Relaxed structures from a DFT study of Hf on Cu's site at the 1/2⟨110⟩ edge dislocation in Cu (Fm-3m)

They can include metastable forms and reference structures, such as a clean host or a free molecule. Learned potentials proposed many of the starting structures, and made any amorphous part.

The defect in the perfect supercell (Cu287Hf), relaxed in PBEsol with the first 48 atoms held:
288
Lattice="20.1574 0 0 10.0787 18.5157 0 0 0 8.7284" pbc="T T T"
Cu 5.039 6.172 0
Cu 7.559 6.172 0
Cu 10.079 6.172 0
Cu 12.598 6.172 0
Cu 8.819 2.057 0.727
Cu 16.378 8.229 0.727
Cu 18.898 8.229 0.727
Cu 21.417 8.229 0.727
Cu 18.898 14.401 0.727
Cu 7.559 4.115 1.455
Cu 10.079 4.115 1.455
Cu 17.638 10.287 1.455
Cu 20.157 10.287 1.455
Cu 8.819 0 2.182
Cu 6.299 6.172 2.182
Cu 8.819 6.172 2.182
Cu 11.339 6.172 2.182
Cu 18.898 12.344 2.182
Cu 15.118 8.229 2.91
Cu 17.638 8.229 2.91
Cu 20.157 8.229 2.91
Cu 22.677 8.229 2.91
Cu 8.819 4.115 3.637
Cu 18.898 10.287 3.637
Cu 5.039 6.172 4.364
Cu 7.559 6.172 4.364
Cu 10.079 6.172 4.364
Cu 12.598 6.172 4.364
Cu 8.819 2.057 5.092
Cu 16.378 8.229 5.092
Cu 18.898 8.229 5.092
Cu 21.417 8.229 5.092
Cu 18.898 14.401 5.092
Cu 7.559 4.115 5.819
Cu 10.079 4.115 5.819
Cu 17.638 10.287 5.819
Cu 20.157 10.287 5.819
Cu 8.819 0 6.546
Cu 6.299 6.172 6.546
Cu 8.819 6.172 6.546
Cu 11.339 6.172 6.546
Cu 18.898 12.344 6.546
Cu 15.118 8.229 7.274
Cu 17.638 8.229 7.274
Cu 20.157 8.229 7.274
Cu 22.677 8.229 7.274
Cu 8.819 4.115 8.001
Cu 18.898 10.287 8.001
Cu 2.548 0.013 0.006
Cu 5.054 0.005 0.002
Cu 7.563 0.002 0.002
Cu 10.075 0.002 0.002
Cu 12.585 0.004 0.003
Cu 15.089 0.011 0.007
Cu 0.048 0.081 0.018
Cu 17.589 0.078 0.018
Cu 7.556 12.316 0.015
Cu 10.084 12.315 0.014
Cu 12.601 12.342 0.003
Cu 15.122 12.343 -0.001
Cu 22.676 12.342 -0.001
Cu 25.196 12.342 0.003
Cu 1.286 2.1 0.734
Cu 3.79 2.065 0.73
Cu 6.303 2.06 0.731
Cu 11.334 2.059 0.731
Cu 13.846 2.064 0.73
Cu 16.351 2.099 0.733
Cu 18.896 2.09 0.718
Cu 6.299 8.227 0.732
Cu 8.819 8.222 0.734
Cu 11.339 8.226 0.732
Cu 13.859 8.229 0.729
Cu 23.936 8.229 0.729
Cu 11.338 14.405 0.728
Cu 13.865 14.4 0.726
Cu 16.385 14.399 0.725
Cu 21.412 14.4 0.726
Cu 23.933 14.4 0.726
Cu 26.461 14.405 0.727
Cu 8.821 14.325 0.787
Cu 17.634 4.129 1.449
Cu 20.159 4.128 1.449
Cu 2.531 4.133 1.458
Cu 5.043 4.117 1.456
Cu 12.595 4.117 1.457
Cu 15.105 4.133 1.459
Cu 7.559 10.277 1.466
Cu 10.08 10.276 1.466
Cu 12.6 10.286 1.457
Cu 15.119 10.287 1.454
Cu 22.677 10.286 1.454
Cu 25.197 10.286 1.458
Cu 10.132 16.461 1.527
Cu 12.637 16.463 1.452
Cu 15.136 16.46 1.46
Cu 17.642 16.459 1.455
Cu 20.153 16.459 1.455
Cu 22.66 16.459 1.46
Cu 25.161 16.462 1.451
Cu 27.671 16.457 1.527
Cu 1.285 0.015 2.187
Cu 3.798 0.007 2.188
Cu 6.307 0.004 2.186
Cu 11.331 0.003 2.186
Cu 13.84 0.006 2.188
Cu 16.355 0.012 2.186
Cu 18.897 0 2.156
Cu 3.784 6.179 2.184
Cu 13.854 6.178 2.185
Cu 16.376 6.178 2.18
Cu 18.897 6.182 2.175
Cu 21.418 6.177 2.18
Cu 8.82 12.308 2.223
Cu 11.339 12.343 2.19
Cu 13.861 12.345 2.18
Cu 16.381 12.343 2.179
Cu 21.415 12.343 2.179
Cu 23.935 12.343 2.18
Cu 26.456 12.343 2.19
Cu 2.529 2.065 2.912
Cu 5.046 2.062 2.915
Cu 7.561 2.06 2.912
Cu 10.076 2.06 2.911
Cu 12.591 2.061 2.915
Cu 15.109 2.062 2.911
Cu 17.634 2.064 2.893
Cu 20.159 2.063 2.893
Cu 5.04 8.231 2.912
Cu 7.559 8.225 2.914
Cu 10.079 8.225 2.914
Cu 12.598 8.231 2.912
Cu 10.085 14.393 2.938
Cu 12.609 14.399 2.906
Cu 15.127 14.399 2.904
Cu 17.641 14.4 2.909
Cu 20.155 14.399 2.908
Cu 22.669 14.398 2.905
Cu 25.186 14.398 2.907
Cu 27.711 14.392 2.939
Cu 3.782 4.117 3.639
Cu 6.302 4.117 3.639
Cu 11.336 4.117 3.639
Cu 13.855 4.115 3.639
Cu 16.376 4.118 3.632
Cu 18.897 4.132 3.619
Cu 21.417 4.117 3.631
Cu 6.299 10.283 3.643
Cu 11.341 10.283 3.643
Cu 13.862 10.286 3.635
Cu 16.381 10.284 3.635
Cu 21.415 10.284 3.635
Cu 23.934 10.284 3.635
Cu 11.393 16.459 3.639
Cu 13.88 16.459 3.637
Cu 16.389 16.458 3.637
Cu 18.898 16.459 3.637
Cu 21.407 16.459 3.637
Cu 23.916 16.457 3.638
Cu 26.402 16.458 3.637
Cu 28.976 16.458 3.638
Cu 8.82 10.268 3.655
Cu 0.005 0.009 4.337
Cu 17.632 0.008 4.338
Cu 2.53 0.003 4.368
Cu 5.048 0.003 4.37
Cu 7.562 0.002 4.366
Cu 10.076 0.002 4.365
Cu 12.59 0.002 4.37
Cu 15.108 0.002 4.369
Cu 15.118 6.17 4.362
Cu 17.637 6.176 4.36
Cu 20.158 6.176 4.361
Cu 22.676 6.17 4.362
Cu 7.558 12.338 4.382
Cu 10.083 12.337 4.382
Cu 12.608 12.338 4.364
Cu 15.126 12.341 4.359
Cu 17.641 12.342 4.362
Cu 20.156 12.342 4.362
Cu 22.671 12.339 4.36
Cu 25.188 12.336 4.363
Cu 1.26 2.058 5.085
Cu 3.781 2.058 5.095
Cu 6.302 2.059 5.095
Cu 11.336 2.059 5.095
Cu 13.856 2.056 5.095
Cu 16.377 2.058 5.085
Cu 18.897 2.092 5.053
Cu 6.298 8.224 5.094
Cu 8.819 8.219 5.099
Cu 11.34 8.224 5.094
Cu 13.863 8.223 5.089
Cu 23.932 8.222 5.09
Cu 8.82 14.401 5.12
Cu 11.362 14.389 5.089
Cu 13.877 14.395 5.087
Cu 16.386 14.398 5.088
Cu 21.41 14.398 5.088
Cu 23.919 14.394 5.087
Cu 26.432 14.386 5.089
Cu 10.124 16.459 5.749
Cu 27.664 16.455 5.749
Cu 2.52 4.115 5.816
Cu 5.04 4.114 5.82
Cu 12.598 4.114 5.82
Cu 15.117 4.115 5.817
Cu 17.637 4.124 5.808
Cu 20.157 4.123 5.809
Cu 7.558 10.273 5.826
Cu 10.082 10.272 5.826
Cu 12.611 10.268 5.816
Cu 15.122 10.284 5.817
Cu 22.674 10.284 5.818
Cu 25.185 10.267 5.816
Cu 12.635 16.455 5.824
Cu 15.135 16.457 5.815
Cu 17.643 16.458 5.819
Cu 20.153 16.458 5.819
Cu 22.66 16.456 5.815
Cu 25.159 16.454 5.823
Cu 3.784 0.001 6.549
Cu 6.305 0.002 6.548
Cu 11.332 0.002 6.549
Cu 13.851 0.001 6.549
Cu 18.896 0.074 6.49
Cu 3.78 6.172 6.546
Cu 13.858 6.172 6.545
Cu 16.378 6.175 6.543
Cu 18.897 6.178 6.54
Cu 21.418 6.174 6.543
Cu 11.366 12.301 6.542
Cu 13.87 12.337 6.544
Cu 16.382 12.342 6.544
Cu 21.413 12.341 6.544
Cu 23.927 12.336 6.545
Cu 26.43 12.3 6.541
Cu 11.334 18.511 6.549
Cu 26.458 18.511 6.548
Cu 8.82 12.31 6.557
Cu 2.52 2.058 7.272
Cu 5.041 2.059 7.275
Cu 7.559 2.059 7.275
Cu 10.077 2.059 7.275
Cu 12.595 2.058 7.275
Cu 15.116 2.059 7.272
Cu 17.633 2.086 7.261
Cu 20.16 2.085 7.26
Cu 5.038 8.225 7.276
Cu 7.558 8.222 7.277
Cu 10.08 8.221 7.278
Cu 12.6 8.226 7.276
Cu 10.128 14.322 7.257
Cu 27.668 14.319 7.257
Cu 12.628 14.39 7.268
Cu 15.133 14.398 7.271
Cu 17.642 14.399 7.272
Cu 20.154 14.399 7.272
Cu 22.663 14.396 7.272
Cu 25.169 14.388 7.269
Cu 3.781 4.117 8
Cu 6.3 4.115 8.001
Cu 11.337 4.115 8.002
Cu 13.855 4.117 8.001
Cu 16.374 4.126 7.996
Cu 18.897 4.134 7.992
Cu 21.419 4.125 7.996
Cu 6.297 10.275 8.008
Cu 8.819 10.266 8.011
Cu 11.342 10.275 8.007
Cu 13.861 10.284 8.002
Cu 16.379 10.286 8.001
Cu 21.417 10.286 8.001
Cu 23.936 10.284 8.003
Cu 11.433 16.459 8.005
Cu 13.916 16.459 8.002
Cu 16.399 16.459 8
Cu 18.898 16.459 8.001
Cu 21.397 16.458 8.003
Cu 23.88 16.458 8.001
Cu 26.363 16.457 8
Hf 28.977 16.458 8.002
Cu 15.116 6.175 8.726
Cu 17.637 6.179 8.725
Cu 20.159 6.179 8.725
Cu 22.678 6.176 8.726
Cu 17.64 12.342 8.727
Cu 20.158 12.342 8.727
